Relaxed crystal structures

Li5PrO4 (I-4), relaxed in r2SCAN:
{"group": "I-4", "cell": {"a": 7.729, "c": 3.217}, "sites": [["Pr", "2a", 0, 0, 0], ["Li", "2c", 0, 0.5, 0.25], ["Li", "8g", 0.1584, 0.3044, 0.5638], ["O", "8g", 0.2523, 0.0753, 0.5647]]}

Li5PrO4 (C2/m), relaxed in r2SCAN:
{"group": "C2/m", "cell": {"a": 12.271, "b": 3.428, "c": 5.689, "beta": 117.29}, "sites": [["Pr", "2a", 0, 0, 0], ["Li", "2d", 0, 0.5, 0.5], ["Li", "4i", 0.3102, 0, 0.5938], ["Li", "4i", 0.8081, 0, 0.167], ["O", "4i", 0.1333, 0, 0.4618], ["O", "4i", 0.6269, 0, 0.9544]]}

Na3PrO3 (P63/mmc), relaxed in r2SCAN:
{"group": "P6_3/mmc", "cell": {"a": 6.645, "c": 6.099}, "sites": [["Pr", "2a", 0, 0, 0], ["Na", "6g", 0.5, 0, 0], ["O", "6h", 0.1624, 0.3248, 0.25]]}
